Relaxed crystal structures

BiAsS3 (P-3m1), relaxed in r2SCAN+rVV10:
{"group": "P-3m1", "cell": {"a": 3.805, "c": 18.738}, "sites": [["Bi", "2d", "1/3", "2/3", 0.1621], ["As", "2d", "1/3", "2/3", 0.6468], ["S", "2c", 0, 0, 0.2661], ["S", "2d", "1/3", "2/3", 0.4201], ["S", "2d", "1/3", "2/3", 0.9211]]}

BiAsS3 (Pnma), relaxed in r2SCAN+rVV10:
{"group": "Pnma", "cell": {"a": 11.695, "b": 3.755, "c": 10.746}, "sites": [["Bi", "4c", 0.6527, 0.75, 0.4833], ["As", "4c", 0.5595, 0.25, 0.1784], ["S", "4c", 0.6228, 0.75, 0.055], ["S", "4c", 0.7163, 0.25, 0.3017], ["S", "4c", 0.4584, 0.75, 0.3632]]}

BiAsS3 (P21/c), relaxed in r2SCAN+rVV10:
{"group": "P2_1/n", "cell": {"a": 12.298, "b": 9.864, "c": 4.164, "beta": 93.81}, "sites": [["Bi", "4e", 0.5208, 0.3173, 0.4173], ["As", "4e", 0.2852, 0.208, 0.8385], ["S", "4e", 0.4016, 0.1116, 0.5098], ["S", "4e", 0.3713, 0.4075, 0.9625], ["S", "4e", 0.1455, 0.3104, 0.5227]]}

BiAsS3 (P21), relaxed in r2SCAN+rVV10:
{"group": "P2_1", "cell": {"a": 11.381, "b": 4.048, "c": 11.388, "beta": 94.54}, "sites": [["Bi", "2a", 0.0527, 0, 0.1487], ["Bi", "2a", 0.3387, 0.517, 0.0213], ["As", "2a", 0.1133, 0.1787, 0.4498], ["As", "2a", 0.3853, 0.1679, 0.4412], ["S", "2a", 0.0371, 0.0256, 0.6194], ["S", "2a", 0.1232, 0.0105, 0.9409], ["S", "2a", 0.209, 0.5091, 0.2094], ["S", "2a", 0.2565, 0.4912, 0.5422], ["S", "2a", 0.4534, 0.0186, 0.1261], ["S", "2a", 0.4786, 0.0272, 0.6181]]}

BiAsS3 (P1), relaxed in r2SCAN+rVV10:
{"group": "P1", "cell": {"a": 11.39, "b": 4.049, "c": 42.779, "alpha": 92.26, "beta": 86.59, "gamma": 89.86}, "sites": [["Bi", "1a", 0.454, 0.028, 0.0413], ["Bi", "1a", 0.5452, 0.5066, 0.9599], ["Bi", "1a", 0.1715, 0.514, 0.0046], ["Bi", "1a", 0.8351, 0.006, 0.995], ["Bi", "1a", 0.9861, 0.0896, 0.1728], ["Bi", "1a", 0.938, 0.5576, 0.0896], ["Bi", "1a", 0.2854, 0.5752, 0.1347], ["Bi", "1a", 0.6392, 0.0711, 0.1269], ["Bi", "1a", 0.3902, 0.1444, 0.303], ["Bi", "1a", 0.4758, 0.6128, 0.2198], ["Bi", "1a", 0.1087, 0.6309, 0.2656], ["Bi", "1a", 0.758, 0.1274, 0.2578], ["Bi", "1a", 0.9391, 0.1942, 0.4326], ["Bi", "1a", 0.8859, 0.6731, 0.351], ["Bi", "1a", 0.2463, 0.6961, 0.3982], ["Bi", "1a", 0.5868, 0.1872, 0.3877], ["As", "1a", 0.9386, 0.402, 0.5116], ["As", "1a", 0.2133, 0.3959, 0.5109], ["As", "1a", 0.7048, 0.91, 0.5396], ["As", "1a", 0.4304, 0.9085, 0.5408], ["As", "1a", 0.931, 0.2127, 0.6561], ["As", "1a", 0.6558, 0.2159, 0.6527], ["As", "1a", 0.1619, 0.7051, 0.6266], ["As", "1a", 0.438, 0.6987, 0.6231], ["As", "1a", 0.8871, 0.4895, 0.7371], ["As", "1a", 0.1617, 0.4856, 0.7406], ["As", "1a", 0.656, -0.0035, 0.7663], ["As", "1a", 0.3798, 1.003, 0.7698], ["As", "1a", 0.8812, 0.3105, 0.8849], ["As", "1a", 0.6081, 0.3062, 0.8792], ["As", "1a", 0.1084, 0.803, 0.854], ["As", "1a", 0.3831, 0.7906, 0.8514], ["S", "1a", 0.3703, 0.0065, 0.9859], ["S", "1a", 0.6168, 0.5197, 0.0153], ["S", "1a", 0.2917, 0.5363, 0.0559], ["S", "1a", 0.6985, 0.9925, 0.9447], ["S", "1a", 0.0502, 0.0249, 0.0317], ["S", "1a", 0.9465, 0.4921, 0.967], ["S", "1a", 0.0911, 0.0665, 0.1174], ["S", "1a", 0.8328, 0.5802, 0.1449], ["S", "1a", 0.1393, 0.5955, 0.1868], ["S", "1a", 0.786, 0.051, 0.0752], ["S", "1a", 0.3938, 0.0853, 0.1619], ["S", "1a", 0.5306, 0.5611, 0.0997], ["S", "1a", 0.31, 0.1234, 0.2477], ["S", "1a", 0.556, 0.6345, 0.2752], ["S", "1a", 0.2318, 0.6527, 0.3174], ["S", "1a", 0.6351, 0.1053, 0.2057], ["S", "1a", 0.9876, 0.1428, 0.2928], ["S", "1a", 0.8785, 0.6152, 0.2307], ["S", "1a", 0.0364, 0.1802, 0.3772], ["S", "1a", 0.7764, 0.6965, 0.4063], ["S", "1a", 0.0846, 0.708, 0.4482], ["S", "1a", 0.7294, 0.1667, 0.3365], ["S", "1a", 0.3447, 0.208, 0.4263], ["S", "1a", 0.4761, 0.6788, 0.361], ["S", "1a", 0.8402, 0.2749, 0.5566], ["S", "1a", 0.0696, 0.7276, 0.5367], ["S", "1a", 0.2846, 0.2704, 0.558], ["S", "1a", 0.7993, 0.7445, 0.4933], ["S", "1a", 0.5716, 0.2192, 0.5152], ["S", "1a", 0.3579, 0.7469, 0.4947], ["S", "1a", 0.0263, 0.3377, 0.6105], ["S", "1a", 0.8023, 0.8816, 0.6299], ["S", "1a", 0.5846, 0.337, 0.6058], ["S", "1a", 0.0699, 0.8656, 0.6735], ["S", "1a", 0.298, 0.3901, 0.6496], ["S", "1a", 0.5127, 0.8621, 0.6687], ["S", "1a", 0.7915, 0.3636, 0.7826], ["S", "1a", 0.0153, 0.8198, 0.7636], ["S", "1a", 0.2334, 0.3641, 0.7874], ["S", "1a", 0.7485, 0.8361, 0.7195], ["S", "1a", 0.5199, 0.3111, 0.7433], ["S", "1a", 0.3045, 0.8392, 0.7244], ["S", "1a", 0.9734, 0.4342, 0.8384], ["S", "1a", 0.7528, 0.9784, 0.8567], ["S", "1a", 0.5308, 0.4329, 0.8334], ["S", "1a", 0.0192, 0.9586, 0.9011], ["S", "1a", 0.2444, 0.4868, 0.8778], ["S", "1a", 0.46, 0.9627, 0.8968]]}

BiAsS3 (P21/m), relaxed in r2SCAN+rVV10:
{"group": "P2_1/m", "cell": {"a": 5.467, "b": 6.554, "c": 6.985, "beta": 104.31}, "sites": [["Bi", "2e", 0.0404, 0.25, 0.2645], ["As", "2e", 0.3956, 0.25, 0.8729], ["S", "2e", 0.8157, 0.25, 0.8804], ["S", "4f", 0.3076, 0.5094, 0.6565]]}

BiAsS3 (P21), relaxed in r2SCAN+rVV10:
{"group": "P2_1", "cell": {"a": 11.21, "b": 4.118, "c": 7.6, "beta": 133.4}, "sites": [["Bi", "2a", 0.2008, 0, 0.2628], ["As", "2a", 0.3512, 0.1268, 0.9629], ["S", "2a", -0.0089, -0.0479, 0.7926], ["S", "2a", 0.3758, 0.431, 0.2331], ["S", "2a", 0.6234, -0.0115, 0.2445]]}

BiAsS3 (P21/c), relaxed in r2SCAN+rVV10:
{"group": "P2_1/c", "cell": {"a": 7.636, "b": 11.088, "c": 11.3, "beta": 89.48}, "sites": [["Bi", "4e", 0.6382, 0.1749, 0.512], ["Bi", "4e", 0.869, 0.4824, 0.6503], ["As", "4e", 0.1243, 0.174, 0.5479], ["As", "4e", 0.3722, 0.4346, 0.6449], ["S", "4e", 0.3539, 0.0578, 0.6176], ["S", "4e", 0.8988, 0.0682, 0.632], ["S", "4e", 0.1405, 0.3057, 0.7081], ["S", "4e", 0.6012, 0.3102, 0.7095], ["S", "4e", 0.3814, 0.3699, 0.4559], ["S", "4e", 0.8731, 0.371, 0.4492]]}

BiAsS3 (Pmc21), relaxed in r2SCAN+rVV10:
{"group": "Pmc2_1", "cell": {"a": 3.771, "b": 10.947, "c": 11.501}, "sites": [["Bi", "2a", 0, 0.2766, 0.348], ["Bi", "2b", 0.5, 0.5893, 0.482], ["As", "2a", 0, 0.9349, 0.5521], ["As", "2b", 0.5, 0.2058, 0.6375], ["S", "2b", 0.5, 0.8191, 0.6313], ["S", "2a", 0, 0.0615, 0.7092], ["S", "2b", 0.5, 0.1056, 0.4655], ["S", "2a", 0, 0.7064, 0.3777], ["S", "2b", 0.5, 0.4415, 0.293], ["S", "2a", 0, 0.3573, 0.5599]]}

BiAsS3 (P21/c), relaxed in r2SCAN+rVV10:
{"group": "P2_1/c", "cell": {"a": 7.656, "b": 11.34, "c": 11.808, "beta": 109.19}, "sites": [["Bi", "4e", 0.7275, 0.016, 0.6834], ["Bi", "4e", 0.1105, 0.1495, 0.9827], ["As", "4e", 0.2111, 0.0488, 0.6615], ["As", "4e", 0.592, 0.1478, 0.9275], ["S", "4e", 0.3785, 0.1232, 0.5512], ["S", "4e", 0.9324, 0.1315, 0.5672], ["S", "4e", 0.2961, 0.2037, 0.8024], ["S", "4e", 0.7605, 0.2142, 0.8094], ["S", "4e", 0.5606, 0.9573, 0.8695], ["S", "4e", 0.055, 0.9468, 0.8668]]}
